Relaxed structures from a DFT study of Os on W's site in free-standing monolayer 2H-WS2

They can include metastable forms and reference structures, such as a clean host or a free molecule. Learned potentials proposed many of the starting structures, and made any amorphous part.

A slab (OsS72W35, charge +1, net moment 1 μB), relaxed in HSE06:
108
Lattice="18.9535 0 0 -9.4768 16.4142 0 0 0 19" pbc="T T F"
S 3.148 1.813 7.944
S 6.313 1.823 7.939
S 9.467 1.827 7.94
S 12.615 1.83 7.94
S 15.757 1.845 7.937
S 1.567 4.543 7.94
S -1.587 4.567 7.929
S 4.732 4.553 7.942
S 7.889 4.562 7.94
S 11.044 4.566 7.94
S 14.199 4.574 7.94
S -3.162 7.295 7.94
S 0 7.29 7.943
S 3.158 7.288 7.942
S 6.315 7.297 7.94
S 9.47 7.301 7.941
S 12.628 7.302 7.94
S -4.733 10.026 7.94
S -1.574 10.026 7.941
S 1.584 10.028 7.941
S 4.744 10.036 7.943
S 7.899 10.04 7.942
S 11.055 10.035 7.94
S -6.295 12.751 7.939
S -3.144 12.758 7.938
S 0.007 12.764 7.941
S 3.164 12.769 7.943
S 6.326 12.785 7.941
S 9.481 12.781 7.944
S -7.839 15.468 7.923
S -4.714 15.49 7.939
S -1.572 15.5 7.94
S 1.578 15.505 7.94
S 4.728 15.505 7.93
S -0.031 1.762 7.991
S 7.936 15.56 7.992
W 6.327 -0.001 9.499
W 9.477 0.003 9.499
W 12.631 0.004 9.5
W 15.741 0.038 9.5
W 1.563 2.724 9.5
W 4.732 2.727 9.499
W 7.889 2.738 9.499
W 11.041 2.742 9.499
W 14.188 2.751 9.5
W 17.314 2.764 9.5
W -0.007 5.462 9.5
W 3.15 5.46 9.499
W 6.311 5.472 9.499
W 9.467 5.477 9.499
W 12.622 5.481 9.499
W 15.789 5.474 9.5
W -1.58 8.203 9.499
W 1.581 8.203 9.5
W 4.739 8.207 9.5
W 7.893 8.213 9.5
W 11.05 8.213 9.5
W 14.213 8.206 9.499
W -6.313 10.935 9.5
W -3.152 10.937 9.499
W 0.006 10.94 9.5
W 3.163 10.944 9.5
W 6.324 10.956 9.5
W 9.481 10.952 9.5
W -7.863 13.675 9.5
W -4.719 13.667 9.5
W -1.571 13.675 9.499
W 1.583 13.681 9.5
W 4.743 13.689 9.5
W 7.899 13.698 9.5
Os -9.335 16.334 9.5
W -6.298 16.386 9.5
S -0.031 1.763 11.009
S 7.936 15.56 11.008
S 3.149 1.813 11.056
S 6.314 1.823 11.059
S 9.467 1.827 11.059
S 12.615 1.831 11.059
S 15.757 1.846 11.063
S 1.567 4.543 11.059
S -1.587 4.568 11.07
S 4.732 4.553 11.057
S 7.889 4.562 11.058
S 11.044 4.566 11.059
S 14.199 4.574 11.059
S -3.162 7.295 11.059
S 0 7.29 11.056
S 3.158 7.288 11.057
S 6.315 7.297 11.059
S 9.47 7.301 11.058
S 12.628 7.302 11.059
S -4.733 10.026 11.059
S -1.574 10.026 11.058
S 1.584 10.028 11.058
S 4.744 10.035 11.057
S 7.899 10.039 11.057
S 11.055 10.035 11.06
S -6.295 12.751 11.06
S -3.144 12.758 11.061
S 0.007 12.764 11.058
S 3.163 12.769 11.057
S 6.326 12.785 11.059
S 9.481 12.781 11.056
S -7.839 15.468 11.077
S -4.714 15.49 11.06
S -1.572 15.5 11.059
S 1.578 15.505 11.059
S 4.728 15.505 11.07

A slab (OsS72W35), relaxed in HSE06:
108
Lattice="18.9535 0 0 -9.4768 16.4142 0 0 0 19" pbc="T T F"
S 6.36 1.831 7.942
S 9.495 1.824 7.942
S 12.643 1.815 7.94
S 15.811 1.797 7.947
S 3.245 1.87 7.928
S -1.556 4.517 7.942
S 14.23 4.543 7.945
S 1.598 4.557 7.923
S 4.768 4.587 7.941
S 7.92 4.569 7.941
S 11.073 4.561 7.943
S -3.155 7.278 7.945
S -0.001 7.275 7.946
S 3.161 7.291 7.94
S 6.33 7.306 7.941
S 9.489 7.304 7.943
S 12.643 7.296 7.942
S -4.749 10.038 7.945
S -1.591 10.021 7.942
S 1.564 10.017 7.941
S 4.723 10.018 7.94
S 7.897 10.037 7.94
S 11.052 10.047 7.945
S 3.129 12.746 7.938
S 6.274 12.734 7.94
S -6.34 12.803 7.943
S -3.174 12.772 7.947
S -0.018 12.756 7.942
S 9.465 12.79 7.947
S 7.775 15.428 7.887
S -4.729 15.515 7.923
S -1.579 15.501 7.94
S 1.563 15.491 7.941
S 4.691 15.476 7.94
S 0.066 1.705 8.026
S -7.964 15.614 8.026
W 6.327 -0.001 9.5
W 3.246 0.09 9.5
W -1.548 2.698 9.5
W 7.927 2.745 9.5
W 11.073 2.734 9.5
W 14.226 2.714 9.5
W 1.704 2.762 9.5
W 4.794 2.765 9.5
W -3.141 5.445 9.5
W 0.015 5.443 9.5
W 3.165 5.475 9.5
W 6.343 5.488 9.5
W 9.495 5.479 9.5
W 12.65 5.469 9.5
W -4.737 8.205 9.5
W -1.581 8.195 9.5
W 1.578 8.195 9.5
W 4.738 8.202 9.5
W 7.907 8.217 9.5
W 11.064 8.216 9.5
W -3.168 10.943 9.5
W -0.014 10.932 9.5
W 3.141 10.928 9.5
W 6.302 10.924 9.5
W -6.329 10.967 9.5
W 9.467 10.959 9.5
W -7.912 13.72 9.5
W -4.753 13.701 9.5
W -1.588 13.679 9.5
W 1.56 13.666 9.5
W 4.698 13.652 9.5
W 7.834 13.668 9.5
Os 9.213 16.259 9.5
W -0.002 16.411 9.501
W 3.137 16.405 9.5
W 6.28 16.36 9.5
S 0.066 1.705 10.973
S -7.965 15.615 10.973
S 6.36 1.831 11.059
S 9.495 1.824 11.059
S 12.644 1.815 11.06
S 15.811 1.797 11.053
S 3.245 1.871 11.072
S -1.556 4.517 11.057
S 14.23 4.543 11.055
S 1.598 4.557 11.077
S 4.768 4.588 11.059
S 7.92 4.57 11.059
S 11.073 4.561 11.058
S -3.155 7.278 11.055
S -0.001 7.275 11.053
S 3.16 7.291 11.06
S 6.33 7.306 11.059
S 9.489 7.304 11.058
S 12.643 7.296 11.058
S -4.749 10.038 11.055
S -1.591 10.021 11.058
S 1.564 10.016 11.059
S 4.723 10.017 11.06
S 7.896 10.037 11.06
S 11.052 10.047 11.055
S 3.129 12.746 11.063
S 6.274 12.734 11.06
S -6.341 12.803 11.057
S -3.174 12.771 11.054
S -0.018 12.756 11.059
S 9.465 12.79 11.053
S 7.775 15.429 11.113
S -4.729 15.515 11.077
S -1.579 15.501 11.061
S 1.563 15.491 11.06
S 4.691 15.476 11.06

A slab (OsS72W35), relaxed in HSE06:
108
Lattice="18.9535 0 0 -9.4768 16.4142 0 0 0 19" pbc="T T F"
S 6.359 1.833 7.939
S 9.495 1.827 7.938
S 12.644 1.818 7.938
S 15.811 1.8 7.946
S 3.244 1.873 7.926
S -1.557 4.519 7.943
S 14.23 4.546 7.944
S 1.597 4.559 7.922
S 4.768 4.59 7.939
S 7.92 4.572 7.938
S 11.073 4.564 7.94
S -3.156 7.28 7.944
S -0.001 7.277 7.945
S 3.16 7.294 7.938
S 6.329 7.309 7.938
S 9.489 7.307 7.94
S 12.643 7.299 7.941
S -4.749 10.041 7.944
S -1.592 10.024 7.941
S 1.564 10.019 7.939
S 4.723 10.021 7.938
S 7.897 10.041 7.938
S 11.052 10.05 7.944
S 3.129 12.749 7.935
S 6.275 12.737 7.939
S -6.341 12.806 7.942
S -3.175 12.774 7.945
S -0.018 12.759 7.939
S 9.465 12.793 7.946
S 7.775 15.432 7.886
S -4.73 15.517 7.921
S -1.58 15.503 7.937
S 1.563 15.494 7.938
S 4.691 15.479 7.938
S 0.066 1.708 8.026
S -7.966 15.617 8.026
W 6.326 0.001 9.498
W 9.475 0 9.497
W 3.245 0.093 9.499
W -1.549 2.701 9.5
W 7.927 2.747 9.497
W 11.072 2.737 9.497
W 14.226 2.717 9.499
W 1.703 2.764 9.499
W 4.794 2.767 9.498
W -3.141 5.448 9.499
W 0.014 5.445 9.499
W 3.165 5.478 9.498
W 6.343 5.491 9.497
W 9.494 5.481 9.497
W 12.65 5.472 9.499
W -4.737 8.208 9.499
W -1.582 8.198 9.499
W 1.578 8.197 9.498
W 4.737 8.205 9.497
W 7.906 8.22 9.498
W 11.064 8.219 9.499
W -3.168 10.945 9.499
W -0.014 10.934 9.498
W 3.141 10.931 9.498
W 6.301 10.927 9.498
W -6.329 10.97 9.499
W 9.466 10.961 9.499
W -7.912 13.722 9.5
W -4.754 13.703 9.499
W -1.588 13.682 9.498
W 1.56 13.668 9.497
W 4.698 13.655 9.498
W 7.834 13.671 9.5
Os 9.212 16.263 9.5
W 3.137 16.408 9.498
W 6.279 16.362 9.5
S 0.066 1.709 10.974
S -7.965 15.617 10.973
S 6.36 1.834 11.056
S 9.494 1.826 11.056
S 12.642 1.818 11.058
S 15.81 1.8 11.053
S 3.245 1.873 11.071
S -1.557 4.52 11.057
S 14.229 4.546 11.054
S 1.598 4.56 11.076
S 4.768 4.59 11.056
S 7.92 4.572 11.056
S 11.072 4.563 11.055
S -3.155 7.281 11.054
S 0 7.278 11.052
S 3.161 7.294 11.058
S 6.329 7.309 11.056
S 9.488 7.306 11.056
S 12.642 7.299 11.057
S -4.749 10.041 11.054
S -1.591 10.024 11.056
S 1.564 10.019 11.056
S 4.723 10.02 11.057
S 7.896 10.04 11.058
S 11.052 10.049 11.054
S 3.128 12.749 11.06
S 6.274 12.737 11.059
S -6.34 12.806 11.057
S -3.174 12.774 11.052
S -0.018 12.759 11.056
S 9.465 12.792 11.053
S 7.774 15.431 11.114
S -4.729 15.518 11.076
S -1.58 15.504 11.057
S 1.562 15.494 11.057
S 4.69 15.479 11.059

A slab (OsS72W35, charge -1, net moment 1 μB), relaxed in HSE06:
108
Lattice="18.9535 0 0 -9.4768 16.4142 0 0 0 19" pbc="T T F"
S 6.31 1.82 7.942
S 9.461 1.824 7.942
S 12.603 1.829 7.943
S 15.729 1.861 7.933
S -1.586 4.551 7.926
S 1.562 4.558 7.923
S 4.724 4.555 7.947
S 7.883 4.562 7.944
S 11.039 4.567 7.943
S 14.195 4.583 7.943
S -3.157 7.289 7.941
S -0.002 7.286 7.947
S 3.155 7.292 7.944
S 6.31 7.299 7.943
S 9.467 7.302 7.943
S 12.627 7.303 7.942
S -4.725 10.017 7.941
S -1.569 10.022 7.941
S 1.584 10.028 7.941
S 4.741 10.039 7.943
S 7.896 10.044 7.947
S 11.056 10.034 7.942
S -6.28 12.734 7.941
S -3.135 12.749 7.938
S 0.01 12.759 7.941
S 3.164 12.77 7.946
S 6.326 12.792 7.941
S 9.48 12.78 7.948
S -7.778 15.423 7.884
S -4.705 15.482 7.945
S -1.57 15.494 7.941
S 1.573 15.501 7.94
S 4.714 15.506 7.92
S 3.147 1.803 7.951
S 7.916 15.585 8.008
S -0.027 1.67 8.056
W 15.688 0.074 9.5
W 4.728 2.725 9.5
W 7.885 2.736 9.5
W 11.032 2.742 9.5
W 1.588 2.772 9.5
W 14.174 2.76 9.5
W 17.277 2.754 9.5
W -3.156 5.472 9.5
W -0.009 5.454 9.5
W 3.137 5.466 9.5
W 6.305 5.473 9.5
W 9.462 5.477 9.5
W 12.617 5.484 9.5
W -4.736 8.2 9.5
W -1.579 8.202 9.5
W 1.579 8.206 9.5
W 4.735 8.212 9.5
W 7.889 8.214 9.5
W 11.049 8.214 9.5
W -6.302 10.923 9.5
W -3.144 10.93 9.5
W 0.007 10.936 9.5
W 3.161 10.944 9.5
W 6.317 10.961 9.5
W 9.483 10.954 9.5
W -7.843 13.657 9.5
W -4.704 13.656 9.5
W -1.566 13.668 9.5
W 1.58 13.68 9.5
W 4.742 13.695 9.5
W 7.893 13.702 9.5
Os -9.281 16.168 9.5
W -6.287 16.375 9.5
W -3.144 16.406 9.5
W -0.002 16.412 9.5
W 3.145 16.408 9.5
S -0.027 1.67 10.944
S 3.147 1.803 11.049
S 7.916 15.585 10.992
S 6.31 1.82 11.058
S 9.461 1.824 11.058
S 12.602 1.829 11.057
S 15.729 1.861 11.066
S -1.587 4.551 11.074
S 1.562 4.558 11.078
S 4.724 4.555 11.053
S 7.883 4.562 11.056
S 11.039 4.567 11.057
S 14.195 4.583 11.057
S -3.157 7.289 11.059
S -0.002 7.286 11.053
S 3.155 7.292 11.056
S 6.31 7.299 11.057
S 9.467 7.302 11.057
S 12.627 7.303 11.058
S -4.725 10.017 11.059
S -1.569 10.022 11.059
S 1.584 10.028 11.059
S 4.741 10.039 11.057
S 7.896 10.044 11.053
S 11.056 10.034 11.058
S -6.28 12.734 11.059
S -3.135 12.749 11.062
S 0.01 12.76 11.059
S 3.164 12.77 11.054
S 6.326 12.792 11.059
S 9.48 12.78 11.052
S -7.779 15.423 11.116
S -4.704 15.482 11.055
S -1.57 15.494 11.059
S 1.573 15.501 11.06
S 4.714 15.506 11.08

A slab (OsS72W35, charge -1, net moment 1 μB), relaxed in HSE06:
108
Lattice="18.9535 0 0 -9.4768 16.4142 0 0 0 19" pbc="T T F"
S 6.348 1.832 7.943
S 9.49 1.827 7.942
S 12.641 1.823 7.942
S 3.222 1.864 7.933
S -1.564 4.56 7.923
S 1.584 4.554 7.927
S 4.756 4.586 7.943
S 7.912 4.57 7.943
S 11.068 4.565 7.944
S 14.227 4.558 7.947
S -3.157 7.295 7.944
S -0.001 7.289 7.947
S 3.154 7.292 7.941
S 6.323 7.306 7.942
S 9.484 7.305 7.943
S 12.641 7.302 7.943
S -4.744 10.042 7.943
S -1.587 10.031 7.941
S 1.566 10.025 7.941
S 4.722 10.02 7.941
S 7.895 10.037 7.942
S 11.055 10.047 7.947
S 6.277 12.737 7.941
S -6.329 12.795 7.941
S -3.166 12.773 7.946
S -0.013 12.763 7.941
S 3.132 12.752 7.938
S 9.471 12.783 7.948
S 7.776 15.426 7.884
S -4.717 15.509 7.92
S -1.575 15.504 7.94
S 1.567 15.497 7.941
S 4.702 15.485 7.945
S 15.803 1.806 7.951
S -7.919 15.588 8.007
S 0.025 1.672 8.056
W 9.476 0.001 9.5
W 3.263 0.077 9.5
W 7.919 2.745 9.5
W 11.066 2.739 9.5
W 14.222 2.728 9.5
W -1.59 2.775 9.5
W 1.674 2.757 9.5
W 4.777 2.763 9.5
W -3.14 5.469 9.5
W 0.006 5.457 9.5
W 3.153 5.475 9.5
W 6.334 5.487 9.5
W 9.489 5.48 9.5
W 12.646 5.476 9.5
W -4.737 8.215 9.5
W -1.582 8.209 9.5
W 1.577 8.205 9.5
W 4.733 8.203 9.5
W 7.902 8.217 9.5
W 11.061 8.217 9.5
W -3.163 10.947 9.5
W -0.01 10.939 9.5
W 3.142 10.933 9.5
W 6.3 10.925 9.5
W -6.319 10.964 9.5
W 9.468 10.956 9.5
W -7.895 13.706 9.5
W -4.745 13.698 9.5
W -1.583 13.683 9.5
W 1.563 13.672 9.5
W 4.701 13.659 9.5
W 7.841 13.66 9.5
Os 9.278 16.171 9.5
W -3.148 16.411 9.5
W 3.141 16.409 9.5
W 6.284 16.378 9.5
S 0.025 1.672 10.944
S 15.803 1.806 11.049
S -7.919 15.588 10.993
S 6.348 1.832 11.057
S 9.49 1.827 11.058
S 12.641 1.823 11.058
S 3.222 1.864 11.067
S -1.564 4.56 11.078
S 1.584 4.554 11.073
S 4.756 4.586 11.057
S 7.912 4.57 11.058
S 11.068 4.565 11.056
S 14.227 4.558 11.053
S -3.157 7.295 11.056
S -0.001 7.289 11.053
S 3.154 7.292 11.059
S 6.323 7.306 11.058
S 9.484 7.305 11.057
S 12.641 7.302 11.057
S -4.744 10.042 11.057
S -1.587 10.031 11.059
S 1.566 10.025 11.059
S 4.722 10.02 11.059
S 7.895 10.037 11.059
S 11.055 10.047 11.053
S 6.277 12.737 11.059
S -6.329 12.795 11.059
S -3.166 12.773 11.054
S -0.013 12.763 11.059
S 3.132 12.752 11.062
S 9.471 12.783 11.052
S 7.776 15.426 11.116
S -4.717 15.509 11.08
S -1.575 15.504 11.06
S 1.567 15.497 11.059
S 4.702 15.485 11.055

A slab (OsS72W35, charge -2), relaxed in HSE06:
108
Lattice="18.9535 0 0 -9.4768 16.4142 0 0 0 19" pbc="T T F"
S 3.208 1.84 7.942
S 6.338 1.828 7.945
S 9.475 1.828 7.943
S 12.613 1.828 7.945
S 15.744 1.84 7.943
S -1.575 4.533 7.93
S 1.572 4.532 7.931
S 4.745 4.58 7.945
S 7.899 4.573 7.944
S 11.052 4.573 7.945
S 14.205 4.579 7.945
S -3.156 7.286 7.944
S -0.002 7.273 7.95
S 3.152 7.286 7.944
S 6.318 7.311 7.944
S 9.475 7.315 7.945
S 12.632 7.311 7.944
S -4.731 10.029 7.942
S -1.576 10.017 7.941
S 1.573 10.017 7.942
S 4.727 10.029 7.942
S 7.896 10.056 7.947
S 11.054 10.056 7.947
S -6.298 12.77 7.941
S -3.144 12.755 7.944
S -0.002 12.753 7.941
S 3.14 12.755 7.944
S 6.294 12.77 7.941
S -7.793 15.524 7.943
S -4.681 15.485 7.917
S -1.566 15.495 7.94
S 1.563 15.495 7.941
S 4.677 15.485 7.919
S 7.79 15.522 7.942
S 9.475 12.807 7.953
S -0.001 1.603 8.087
W 3.303 0.039 9.5
W 9.475 0 9.5
W 15.649 0.038 9.5
W 1.648 2.734 9.5
W 7.907 2.746 9.5
W 11.043 2.746 9.5
W 17.303 2.736 9.5
W 4.762 2.756 9.5
W 14.188 2.756 9.501
W -0.002 5.438 9.5
W -3.146 5.464 9.501
W 3.143 5.464 9.5
W 6.323 5.489 9.5
W 9.475 5.487 9.5
W 12.628 5.489 9.5
W -4.734 8.209 9.5
W -1.579 8.197 9.5
W 1.576 8.197 9.5
W 4.73 8.208 9.5
W 7.895 8.228 9.5
W 11.055 8.228 9.5
W -6.304 10.949 9.5
W -3.149 10.932 9.5
W -0.002 10.93 9.5
W 3.146 10.932 9.501
W 6.3 10.948 9.5
W 9.475 10.975 9.5
W -7.845 13.706 9.5
W -4.714 13.677 9.5
W -1.569 13.671 9.5
W 1.565 13.671 9.5
W 4.71 13.677 9.501
W 7.841 13.705 9.5
Os 9.475 16.049 9.5
W -3.138 16.4 9.5
W 3.133 16.4 9.501
S -0.001 1.603 10.914
S 9.475 12.807 11.047
S 3.208 1.84 11.059
S 6.338 1.828 11.055
S 9.475 1.828 11.058
S 12.612 1.828 11.056
S 15.744 1.84 11.058
S -1.575 4.533 11.071
S 1.572 4.532 11.07
S 4.745 4.58 11.056
S 7.899 4.573 11.056
S 11.051 4.573 11.056
S 14.205 4.58 11.056
S -3.155 7.286 11.057
S -0.002 7.273 11.051
S 3.152 7.286 11.057
S 6.318 7.311 11.057
S 9.475 7.315 11.055
S 12.632 7.311 11.056
S -4.731 10.03 11.058
S -1.576 10.017 11.059
S 1.573 10.017 11.059
S 4.727 10.029 11.059
S 7.896 10.056 11.053
S 11.054 10.056 11.053
S -6.298 12.77 11.059
S -3.144 12.755 11.057
S -0.002 12.753 11.06
S 3.14 12.755 11.057
S 6.294 12.77 11.06
S -7.793 15.523 11.058
S -4.681 15.485 11.083
S -1.567 15.495 11.06
S 1.562 15.495 11.06
S 4.678 15.485 11.082
S 7.79 15.522 11.059

A slab (OsS72W35, charge -2), relaxed in HSE06:
108
Lattice="18.9535 0 0 -9.4768 16.4142 0 0 0 19" pbc="T T F"
S -0.089 2.068 7.688
S 3.108 1.734 7.935
S 6.294 1.797 7.936
S 9.453 1.82 7.935
S 12.596 1.829 7.927
S 15.708 1.849 7.887
S 4.719 4.533 7.93
S -1.626 4.644 7.87
S 1.571 4.582 7.889
S 7.878 4.557 7.94
S 11.031 4.572 7.941
S 14.18 4.601 7.923
S -3.167 7.326 7.94
S 0.001 7.325 7.921
S 3.163 7.301 7.934
S 6.316 7.3 7.95
S 1.597 10.041 7.945
S -1.571 15.481 7.948
S 1.582 15.498 7.937
S 4.74 15.503 7.929
S 9.469 7.31 7.965
S 12.622 7.319 7.962
S -4.723 10.027 7.981
S -1.566 10.038 7.955
S 4.761 10.048 7.957
S 11.061 10.046 8.002
S 7.92 10.056 7.987
S -6.272 12.722 8.024
S -3.135 12.746 7.977
S 0.019 12.761 7.951
S 3.187 12.776 7.956
S 6.373 12.812 7.979
S -4.723 15.451 7.997
S 9.524 12.797 8.056
S -7.845 15.394 8.055
S 8.006 15.674 8.115
W 1.488 2.712 9.376
W 17.285 2.794 9.369
W -0.017 5.484 9.445
W 15.71 0.086 9.502
W 4.699 2.7 9.481
W 7.87 2.727 9.492
W 11.028 2.741 9.49
W 14.174 2.771 9.47
W -3.172 5.503 9.48
W 3.141 5.463 9.475
W 6.295 5.461 9.493
W 9.455 5.471 9.504
W 12.612 5.485 9.499
W -4.73 8.203 9.523
W -1.572 8.211 9.501
W 1.584 8.21 9.492
W 4.736 8.208 9.503
W 7.887 8.21 9.522
W 11.05 8.209 9.534
W -3.129 10.928 9.535
W 0.022 10.94 9.51
W 3.173 10.948 9.509
W 6.329 10.962 9.528
W -1.551 13.666 9.519
W 1.594 13.682 9.505
W 4.759 13.697 9.517
W -3.136 16.399 9.512
W 0.002 16.41 9.496
W 3.155 16.412 9.492
W -6.282 10.905 9.568
W 9.49 10.945 9.571
W -7.769 13.624 9.647
W -4.685 13.632 9.567
W 7.898 13.733 9.575
W -6.302 16.33 9.571
Os 9.715 15.958 9.773
S -0.08 1.665 10.804
S 3.065 1.833 11.015
S 9.457 1.825 11.049
S 12.614 1.838 11.039
S 15.766 1.904 11.013
S 1.536 4.505 10.982
S 4.703 4.531 11.034
S -1.586 4.552 11
S 14.199 4.58 11.042
S 0.008 7.277 11.041
S 3.149 7.276 11.047
S 6.286 1.822 11.051
S 7.87 4.549 11.052
S 11.035 4.557 11.054
S -3.143 7.288 11.065
S 6.299 7.279 11.061
S 9.459 7.283 11.076
S 12.633 7.286 11.077
S -4.693 9.993 11.105
S -1.543 10.014 11.076
S 1.598 10.023 11.063
S 4.741 10.03 11.068
S 7.885 10.026 11.094
S 11.063 10.008 11.117
S -3.093 12.741 11.105
S 0.034 12.761 11.071
S 3.174 12.776 11.064
S 6.319 12.783 11.095
S 9.484 12.757 11.143
S -4.664 15.485 11.1
S -1.552 15.499 11.068
S 1.585 15.51 11.055
S 4.72 15.528 11.081
S 7.847 15.555 11.112
S -6.206 12.678 11.167
S -7.645 15.366 11.312

A slab (OsS72W35, charge -1, net moment 1 μB), relaxed in HSE06:
108
Lattice="18.9535 0 0 -9.4768 16.4142 0 0 0 19" pbc="T T F"
S -0.041 2.086 7.722
S 15.758 1.822 7.937
S -1.606 4.623 7.928
S 1.581 4.586 7.946
S 3.13 1.763 7.97
S 6.304 1.805 7.976
S 9.464 1.818 7.974
S 12.616 1.82 7.965
S 4.728 4.544 7.973
S 7.886 4.557 7.98
S 11.042 4.564 7.977
S 14.197 4.579 7.963
S -3.164 7.315 7.98
S 0.003 7.321 7.967
S 3.164 7.302 7.982
S 6.318 7.298 7.993
S 9.471 7.303 7.999
S 12.627 7.308 7.994
S -4.732 10.029 8.008
S -1.572 10.036 7.993
S 1.592 10.037 7.99
S 4.755 10.04 8.003
S 7.911 10.044 8.023
S 11.055 10.039 8.026
S -6.299 12.743 8.039
S -3.148 12.753 8.006
S 0.011 12.761 7.991
S 3.177 12.766 7.998
S 6.356 12.79 8.026
S -4.732 15.467 8.017
S -1.575 15.486 7.984
S 1.581 15.494 7.978
S 4.738 15.488 7.978
S 9.498 12.785 8.075
S -7.892 15.457 8.096
S 7.977 15.585 8.119
W 1.517 2.721 9.438
W 17.337 2.775 9.43
W 15.746 0.037 9.54
W 4.714 2.712 9.524
W 7.882 2.728 9.532
W 11.043 2.734 9.528
W 14.198 2.749 9.511
W -3.168 5.488 9.524
W -0.009 5.486 9.5
W 3.152 5.468 9.526
W 6.306 5.461 9.537
W 9.466 5.466 9.542
W 12.625 5.474 9.535
W -1.574 8.209 9.542
W 1.582 8.209 9.54
W 1.587 13.678 9.546
W -3.146 16.403 9.546
W 0.002 16.409 9.535
W 3.156 16.411 9.533
W -4.735 8.202 9.554
W 4.738 8.205 9.55
W 7.892 8.203 9.562
W 11.053 8.203 9.564
W -6.299 10.918 9.586
W -3.143 10.932 9.564
W 0.012 10.94 9.551
W 3.166 10.943 9.555
W 6.325 10.949 9.574
W 9.484 10.938 9.599
W -7.824 13.641 9.645
W -4.708 13.649 9.584
W -1.564 13.669 9.553
W 4.747 13.683 9.563
W 7.894 13.7 9.619
W -6.306 16.361 9.587
Os 9.639 16.102 9.805
S -0.042 1.735 10.935
S -1.58 4.55 11.049
S 1.552 4.52 11.04
S 3.095 1.835 11.064
S 6.299 1.822 11.09
S 9.468 1.823 11.088
S 12.63 1.831 11.08
S 15.798 1.871 11.053
S 4.718 4.536 11.084
S 7.883 4.548 11.093
S 11.048 4.552 11.092
S 14.209 4.561 11.081
S -3.15 7.287 11.101
S 0.004 7.283 11.09
S 3.152 7.28 11.097
S 6.307 7.277 11.106
S 9.469 7.279 11.113
S 12.637 7.281 11.109
S -4.712 10.004 11.128
S -1.56 10.019 11.112
S 1.587 10.024 11.108
S 4.737 10.024 11.117
S 7.891 10.017 11.134
S 11.065 10.008 11.142
S -3.119 12.749 11.129
S 0.017 12.763 11.109
S 3.162 12.769 11.111
S 6.307 12.766 11.143
S -4.688 15.491 11.127
S -1.562 15.5 11.103
S 1.582 15.507 11.096
S 4.723 15.519 11.113
S -6.247 12.706 11.172
S 9.482 12.75 11.173
S 7.842 15.524 11.166
S -7.719 15.399 11.278

A slab (OsS72W35, charge +2), relaxed in rev-vdW-DF2:
108
Lattice="19.0394 0 0 -9.5197 16.4886 0 0 0 19" pbc="T T F"
S 0 1.819 7.944
S 3.172 1.831 7.924
S 6.347 1.835 7.923
S 9.519 1.835 7.922
S 12.691 1.836 7.922
S 15.867 1.832 7.922
S -1.586 4.584 7.922
S 1.585 4.584 7.922
S 4.763 4.58 7.923
S 7.934 4.581 7.923
S 11.104 4.581 7.922
S 14.276 4.58 7.922
S -3.176 7.326 7.924
S 0 7.329 7.924
S 3.176 7.326 7.925
S 6.349 7.326 7.923
S 9.519 7.327 7.922
S 12.69 7.327 7.922
S -4.763 10.075 7.924
S -1.587 10.075 7.924
S 1.588 10.075 7.924
S 4.763 10.075 7.924
S 7.935 10.073 7.922
S 11.104 10.074 7.922
S -6.343 12.823 7.922
S -3.172 12.824 7.923
S 0.001 12.826 7.924
S 3.173 12.824 7.922
S 6.344 12.824 7.921
S 9.52 12.825 7.923
S -7.945 15.579 7.944
S -4.757 15.57 7.922
S -1.587 15.576 7.924
S 1.587 15.576 7.923
S 4.758 15.571 7.92
S 7.946 15.58 7.944
Os 0.001 0.001 9.5
W 6.345 0.005 9.501
W 9.52 0.005 9.5
W 12.696 0.006 9.499
W 4.76 2.748 9.501
W 7.933 2.75 9.501
W 11.105 2.75 9.5
W 14.279 2.749 9.499
W -1.586 2.755 9.5
W 1.587 2.756 9.501
W -0.001 5.497 9.501
W 3.176 5.492 9.501
W 6.348 5.496 9.501
W 9.519 5.496 9.5
W 12.69 5.496 9.5
W 15.862 5.492 9.5
W -1.589 8.242 9.5
W 1.588 8.242 9.501
W 4.764 8.242 9.5
W 7.934 8.243 9.5
W 11.105 8.242 9.5
W 14.275 8.242 9.5
W -3.176 10.992 9.5
W 0 10.992 9.5
W 3.176 10.992 9.5
W 6.352 10.992 9.499
W 9.519 10.992 9.5
W 12.687 10.991 9.5
W -7.927 13.736 9.5
W -4.759 13.74 9.501
W -1.587 13.743 9.5
W 1.588 13.743 9.499
W 4.761 13.741 9.499
W 7.928 13.737 9.499
W -6.339 16.484 9.501
W 6.34 16.486 9.499
S 0 1.818 11.057
S 3.173 1.831 11.078
S 6.348 1.835 11.079
S 9.52 1.835 11.078
S 12.691 1.835 11.077
S 15.866 1.832 11.077
S -1.587 4.583 11.079
S 1.585 4.583 11.08
S 4.763 4.58 11.079
S 7.934 4.581 11.078
S 11.105 4.581 11.078
S 14.276 4.58 11.078
S -3.176 7.326 11.076
S 0 7.33 11.077
S 3.176 7.327 11.077
S 6.349 7.327 11.079
S 9.519 7.327 11.078
S 12.69 7.327 11.078
S -4.763 10.075 11.076
S -1.587 10.076 11.076
S 1.588 10.076 11.076
S 4.763 10.076 11.076
S 7.935 10.074 11.078
S 11.104 10.074 11.078
S -6.343 12.823 11.079
S -3.171 12.823 11.077
S 0.001 12.826 11.076
S 3.173 12.825 11.076
S 6.344 12.824 11.078
S 9.519 12.825 11.077
S -7.945 15.579 11.057
S -4.757 15.57 11.08
S -1.586 15.576 11.076
S 1.588 15.576 11.075
S 4.758 15.571 11.078
S 7.946 15.58 11.055
